Relaxed crystal structures

Ba3Lu4O9 (R3), relaxed in r2SCAN0:
{"group": "R3", "cell": {"a": 5.986, "c": 24.837}, "sites": [["Ba", "3a", 0, 0, 0], ["Ba", "3a", 0, 0, 0.1624], ["Ba", "3a", 0, 0, 0.5833], ["Lu", "3a", 0, 0, 0.2991], ["Lu", "3a", 0, 0, 0.4236], ["Lu", "3a", 0, 0, 0.7378], ["Lu", "3a", 0, 0, 0.8625], ["O", "9b", 0.0009, 0.5424, 0.5811], ["O", "9b", 0.0142, 0.4416, 0.0251], ["O", "9b", 0.1116, 0.7621, 0.4685]]}

Ba3La4O9 (R3), relaxed in r2SCAN0:
{"group": "R3", "cell": {"a": 6.341, "c": 26.997}, "sites": [["Ba", "3a", 0, 0, 0], ["Ba", "3a", 0, 0, 0.1723], ["Ba", "3a", 0, 0, 0.5725], ["La", "3a", 0, 0, 0.3051], ["La", "3a", 0, 0, 0.4323], ["La", "3a", 0, 0, 0.7402], ["La", "3a", 0, 0, 0.8692], ["O", "9b", 0.0192, 0.616, 0.0335], ["O", "9b", 0.0727, 0.3376, 0.92], ["O", "9b", 0.0781, 0.7355, 0.479]]}

Ba3In4O9 (R32), relaxed in r2SCAN0:
{"group": "R32", "cell": {"a": 5.868, "c": 24.305}, "sites": [["Ba", "3a", 0, 0, 0], ["Ba", "6c", 0, 0, 0.4196], ["In", "6c", 0, 0, 0.1592], ["In", "6c", 0, 0, 0.2822], ["O", "9d", 0.4639, 0, 0], ["O", "18f", 0.0132, 0.5359, 0.4435]]}

Ba3Sc4O9 (R-3m), relaxed in r2SCAN0:
{"group": "R-3m", "cell": {"a": 5.764, "c": 23.728}, "sites": [["Ba", "3a", 0, 0, 0], ["Ba", "6c", 0, 0, 0.421], ["Sc", "6c", 0, 0, 0.1578], ["Sc", "6c", 0, 0, 0.2821], ["O", "9e", 0.5, 0, 0], ["O", "18h", 0.1611, 0.8389, 0.777]]}

Sr3Nd4O9 (Cc), relaxed in r2SCAN0:
{"group": "Cc", "cell": {"a": 11.482, "b": 7.216, "c": 13.085, "beta": 115.41}, "sites": [["Sr", "4a", 0, 0.0633, 0], ["Sr", "4a", 0.0874, 0.1506, 0.2762], ["Sr", "4a", 0.0939, 0.3515, 0.6614], ["Nd", "4a", 0.1758, 0.427, 0.9453], ["Nd", "4a", 0.3067, 0.1258, 0.5709], ["Nd", "4a", 0.3431, 0.2932, 0.2243], ["Nd", "4a", 0.369, 0.1325, 0.8659], ["O", "4a", 0.0673, 0.1566, 0.8472], ["O", "4a", 0.0931, 0.2634, 0.468], ["O", "4a", 0.1237, 0.3449, 0.0961], ["O", "4a", 0.2037, 0.0399, 0.6835], ["O", "4a", 0.2954, 0.4366, 0.831], ["O", "4a", 0.3265, 0.1723, 0.3973], ["O", "4a", 0.3521, 0.1878, 0.043], ["O", "4a", 0.3702, 0.4304, 0.6171], ["O", "4a", 0.479, 0.0291, 0.7593]]}

La4Zn3O9 (Pnma), relaxed in r2SCAN0:
{"group": "Pnma", "cell": {"a": 5.475, "b": 28.263, "c": 5.671}, "sites": [["La", "8d", 0.2362, 0.1725, 0.0175], ["La", "8d", 0.2522, 0.0499, 0.9859], ["Zn", "4c", 0.2075, 0.25, 0.5573], ["Zn", "8d", 0.248, 0.1101, 0.501], ["O", "4c", 0.3428, 0.25, 0.8861], ["O", "8d", 0.0119, 0.6186, 0.2607], ["O", "8d", -0.0023, 0.603, 0.7547], ["O", "8d", 0.2149, 0.6896, 0.9232], ["O", "8d", 0.2555, 0.5304, 0.0684]]}

Tl4Ca3O9 (Cm), relaxed in r2SCAN0:
{"group": "Cm", "cell": {"a": 11.074, "b": 3.326, "c": 12.202, "beta": 102.94}, "sites": [["Tl", "2a", 0, 0, 0], ["Tl", "2a", 0.0819, 0, 0.3113], ["Tl", "2a", 0.2395, 0, 0.8723], ["Tl", "2a", 0.3824, 0, 0.4351], ["Ca", "2a", 0.4782, 0, 0.7453], ["Ca", "2a", 0.6844, 0, 0.582], ["Ca", "2a", 0.7819, 0, 0.16], ["O", "2a", 0.0395, 0, 0.4743], ["O", "2a", 0.1185, 0, 0.7148], ["O", "2a", 0.1329, 0, 0.1533], ["O", "2a", 0.3299, 0, 0.587], ["O", "2a", 0.3626, 0, 0.0335], ["O", "2a", 0.4244, 0, 0.2723], ["O", "2a", 0.6145, 0, 0.9357], ["O", "2a", 0.7288, 0, 0.3643], ["O", "2a", 0.8764, 0, 0.8311]]}
